Relaxed crystal structures

Zr5Ge2Te2 (Cmce), relaxed in r2SCAN:
{"group": "Cmce", "cell": {"a": 14.685, "b": 7.267, "c": 7.229}, "sites": [["Zr", "4a", 0, 0, 0], ["Zr", "16g", 0.123, 0.1649, 0.332], ["Ge", "8f", 0, 0.1309, 0.63], ["Te", "8d", 0.2056, 0, 0]]}
